Relaxed structures: HfTi2O

In HfTi2O, every Ti atom was replaced by V, Zr or Mo. Each began in the structure of HfTi2O, and the atoms and the lattice relaxed within its symmetry.

HfTi2O (Cmmm), relaxed in AM05 (VASP):
{"group": "Cmmm", "cell": {"a": 4.556, "b": 8.298, "c": 2.991}, "sites": [["Hf", "2a", 0, 0, 0], ["O", "2b", 0, 0.5, 0], ["Ti", "4j", 0, 0.3273, 0.5]]}

HfTi2O (Cmmm), relaxed in LAK (VASP):
{"group": "Cmmm", "cell": {"a": 4.704, "b": 8.42, "c": 3.039}, "sites": [["Hf", "2a", 0, 0, 0], ["O", "2b", 0, 0.5, 0], ["Ti", "4j", 0, 0.3272, 0.5]]}

HfTi2O (Cmmm), relaxed in HSE06 (our DFT code):
{"group": "Cmmm", "cell": {"a": 4.645, "b": 8.281, "c": 3.002}, "sites": [["Hf", "2a", 0, 0, 0], ["O", "2b", 0, 0.5, 0], ["Ti", "4j", 0, 0.3284, 0.5]]}

HfV2O (Cmmm), spin-polarized, unstable to distortion according to a learned potential, relaxed in PBEsol (our DFT code):
{"group": "Cmmm", "cell": {"a": 4.441, "b": 7.85, "c": 2.949}, "sites": [["Hf", "2a", 0, 0, 0], ["O", "2b", 0, 0.5, 0], ["V", "4j", 0, 0.322, 0.5]]}

HfV2O (Cmmm), spin-polarized, unstable to distortion according to a learned potential, relaxed in AM05 (VASP):
{"group": "Cmmm", "cell": {"a": 4.42, "b": 7.856, "c": 2.954}, "sites": [["Hf", "2a", 0, 0, 0], ["O", "2b", 0, 0.5, 0], ["V", "4j", 0, 0.3217, 0.5]]}

HfV2O (Cmmm), spin-polarized, unstable to distortion according to a learned potential, relaxed in LAK (VASP):
{"group": "Cmmm", "cell": {"a": 4.494, "b": 8.173, "c": 2.984}, "sites": [["Hf", "2a", 0, 0, 0], ["O", "2b", 0, 0.5, 0], ["V", "4j", 0, 0.3196, 0.5]]}

HfV2O (Cmmm), spin-polarized, unstable to distortion according to a learned potential, relaxed in HSE06 (our DFT code) (doubtful: it relaxed to a cell whose proportions differ from the given one's by over 8%):
{"group": "Cmmm", "cell": {"a": 4.461, "b": 8.305, "c": 2.839}, "sites": [["Hf", "2a", 0, 0, 0], ["O", "2b", 0, 0.5, 0], ["V", "4j", 0, 0.3179, 0.5]]}

HfZr2O (Cmmm), relaxed in PBEsol (our DFT code):
{"group": "Cmmm", "cell": {"a": 4.823, "b": 8.921, "c": 3.163}, "sites": [["Hf", "2a", 0, 0, 0], ["O", "2b", 0, 0.5, 0], ["Zr", "4j", 0, 0.3282, 0.5]]}

HfZr2O (Cmmm), relaxed in AM05 (VASP):
{"group": "Cmmm", "cell": {"a": 4.811, "b": 8.924, "c": 3.163}, "sites": [["Hf", "2a", 0, 0, 0], ["O", "2b", 0, 0.5, 0], ["Zr", "4j", 0, 0.3284, 0.5]]}

HfZr2O (Cmmm), relaxed in LAK (VASP):
{"group": "Cmmm", "cell": {"a": 5.012, "b": 9.052, "c": 3.211}, "sites": [["Hf", "2a", 0, 0, 0], ["O", "2b", 0, 0.5, 0], ["Zr", "4j", 0, 0.3274, 0.5]]}

HfZr2O (Cmmm), relaxed in HSE06 (our DFT code):
{"group": "Cmmm", "cell": {"a": 4.929, "b": 8.928, "c": 3.175}, "sites": [["Hf", "2a", 0, 0, 0], ["O", "2b", 0, 0.5, 0], ["Zr", "4j", 0, 0.3291, 0.5]]}

HfMo2O (Cmmm), unstable to distortion according to a learned potential, relaxed in PBEsol (our DFT code):
{"group": "Cmmm", "cell": {"a": 4.429, "b": 8.851, "c": 2.899}, "sites": [["Hf", "2a", 0, 0, 0], ["Mo", "4j", 0, 0.3183, 0.5], ["O", "2b", 0, 0.5, 0]]}

HfMo2O (Cmmm), unstable to distortion according to a learned potential, relaxed in AM05 (VASP):
{"group": "Cmmm", "cell": {"a": 4.412, "b": 8.829, "c": 2.897}, "sites": [["Hf", "2a", 0, 0, 0], ["Mo", "4j", 0, 0.3185, 0.5], ["O", "2b", 0, 0.5, 0]]}

HfMo2O (Cmmm), unstable to distortion according to a learned potential, relaxed in LAK (VASP):
{"group": "Cmmm", "cell": {"a": 4.481, "b": 9.144, "c": 2.95}, "sites": [["Hf", "2a", 0, 0, 0], ["Mo", "4j", 0, 0.3159, 0.5], ["O", "2b", 0, 0.5, 0]]}

HfMo2O (Cmmm), unstable to distortion according to a learned potential, relaxed in HSE06 (our DFT code):
{"group": "Cmmm", "cell": {"a": 4.427, "b": 8.934, "c": 2.904}, "sites": [["Hf", "2a", 0, 0, 0], ["Mo", "4j", 0, 0.3177, 0.5], ["O", "2b", 0, 0.5, 0]]}

HfZr2O (Cmmm), held on the lattice of HfTi2O, relaxed in r2SCAN (our DFT code):
{"group": "Cmmm", "cell": {"a": 4.629, "b": 8.331, "c": 3.007}, "sites": [["Hf", "2a", 0, 0, 0], ["O", "2b", 0, 0.5, 0], ["Zr", "4j", 0, 0.3202, 0.5]]}

HfZr2O (Cmmm), held on the lattice of HfTi2O, relaxed in PBEsol (our DFT code):
{"group": "Cmmm", "cell": {"a": 4.578, "b": 8.285, "c": 2.988}, "sites": [["Hf", "2a", 0, 0, 0], ["O", "2b", 0, 0.5, 0], ["Zr", "4j", 0, 0.3202, 0.5]]}

HfZr2O (Cmmm), held on the lattice of HfTi2O, relaxed in AM05 (VASP):
{"group": "Cmmm", "cell": {"a": 4.556, "b": 8.298, "c": 2.991}, "sites": [["Hf", "2a", 0, 0, 0], ["O", "2b", 0, 0.5, 0], ["Zr", "4j", 0, 0.3205, 0.5]]}

HfZr2O (Cmmm), held on the lattice of HfTi2O, relaxed in LAK (VASP):
{"group": "Cmmm", "cell": {"a": 4.703, "b": 8.42, "c": 3.04}, "sites": [["Hf", "2a", 0, 0, 0], ["O", "2b", 0, 0.5, 0], ["Zr", "4j", 0, 0.3208, 0.5]]}

HfZr2O (Cmmm), held on the lattice of HfTi2O, relaxed in HSE06 (our DFT code):
{"group": "Cmmm", "cell": {"a": 4.644, "b": 8.283, "c": 3.003}, "sites": [["Hf", "2a", 0, 0, 0], ["O", "2b", 0, 0.5, 0], ["Zr", "4j", 0, 0.3215, 0.5]]}
